Relaxed surfaces of RhFe2BO6 (Pm)

Miller indices refer to the conventional cell with roughly a = 8.7 Å, b = 3.0 Å, c = 8.7 Å, beta = 120.0°. A slab's termination, or an adsorbate's site, needn't be the most stable one. Unless it was free, the lattice is the bulk crystal's, which may come from another functional.

A (010) slab (12 B, 24 Fe, 72 O and 12 Rh atoms), relaxed in r2SCAN+U with the first 40 atoms held:
120
Lattice="8.8831 0 0 0.0735 15.2618 0 0 0 22.1487" pbc="T T F"
O 1.988 1.541 5.858
O 4.912 5.307 5.869
O 6.464 9.17 5.858
O 0.508 12.935 5.867
O 6.516 0.861 5.982
O 7.615 4.439 5.981
B 8.852 5.053 6.02
O 0.086 6.447 5.954
O 2.11 8.491 5.981
O 3.21 12.07 5.979
B 4.447 12.683 6.02
O 4.566 14.077 5.953
Fe 3.062 0.155 6.145
Rh 3.08 5.054 6.081
Fe 7.539 7.786 6.146
Rh 7.558 12.688 6.08
Fe 7.195 2.505 6.177
O 1.121 4.315 6.178
Fe 2.792 10.134 6.175
O 5.598 11.945 6.18
Fe 1.4 2.557 7.294
Fe 5.878 10.189 7.295
Fe 5.959 5.184 7.414
Fe 1.554 12.814 7.414
O 4.235 1.196 7.504
B 4.457 2.564 7.514
O 5.734 3.076 7.54
O 3.352 3.382 7.532
O 6.731 6.904 7.53
Rh 1.345 7.439 7.478
O 8.713 8.827 7.501
B 0.053 10.195 7.511
O 1.329 10.707 7.538
O 7.83 11.013 7.527
O 2.327 14.535 7.528
Rh 5.824 15.071 7.479
O 8.419 2.264 7.57
O 2.774 6.142 7.587
O 4.014 9.896 7.571
O 7.256 13.776 7.589
O 6.612 0.679 9.037
O 1.794 1.618 8.981
O 4.936 5.393 8.988
O 0.218 6.459 9.029
O 2.207 8.31 9.035
O 6.272 9.248 8.981
O 0.531 13.023 8.986
O 4.697 14.089 9.029
O 7.604 4.573 9.117
Rh 3.034 4.883 9.106
B 8.879 5.069 9.126
O 3.199 12.204 9.117
Rh 7.512 12.513 9.105
B 4.474 12.7 9.126
Fe 2.92 0.116 9.167
Fe 7.329 2.437 9.156
Fe 7.397 7.746 9.168
Fe 2.923 10.068 9.155
O 1.081 4.24 9.251
O 5.559 11.87 9.251
O 4.245 1.22 10.45
Fe 1.362 2.543 10.505
B 4.484 2.572 10.519
O 5.738 3.108 10.488
Fe 6.005 5.167 10.485
O 8.723 8.851 10.451
B 0.077 10.202 10.517
Fe 5.838 10.171 10.505
O 1.332 10.738 10.486
Fe 1.601 12.798 10.484
O 3.342 3.418 10.607
O 2.83 6.111 10.63
Rh 1.348 7.412 10.557
O 7.818 11.047 10.606
O 7.31 13.741 10.63
Rh 5.826 15.042 10.557
O 6.843 6.872 10.697
O 2.439 14.503 10.697
O 8.379 2.356 10.752
O 3.973 9.988 10.752
O 6.664 0.724 12.023
O 4.958 5.381 12.047
O 2.258 8.356 12.024
O 0.552 13.01 12.044
O 1.851 1.554 12.095
O 0.188 6.434 12.109
O 6.327 9.183 12.096
O 4.665 14.064 12.11
Rh 3.062 4.897 12.203
B 8.89 5.072 12.227
Rh 7.539 12.526 12.203
B 4.483 12.702 12.23
O 1.116 4.253 12.263
O 7.639 4.512 12.288
O 5.592 11.882 12.266
O 3.233 12.143 12.29
Fe 2.943 0.033 12.434
Fe 7.43 2.413 12.432
Fe 7.422 7.664 12.435
Fe 3.02 10.046 12.432
Fe 1.465 2.682 13.49
Fe 6.093 5.066 13.46
Fe 5.938 10.31 13.49
Fe 1.684 12.698 13.459
O 4.341 1.175 13.566
B 4.471 2.543 13.65
O 5.721 3.138 13.629
O 2.825 6.14 13.637
Rh 1.561 7.474 13.582
O 8.819 8.805 13.567
O 1.313 10.771 13.631
O 7.302 13.768 13.636
Rh 6.04 15.104 13.581
O 3.325 3.336 13.726
B 0.064 10.174 13.65
O 7.799 10.966 13.724
O 6.771 6.673 13.838
O 2.362 14.306 13.836
O 8.624 2.35 13.888
O 4.214 9.977 13.888
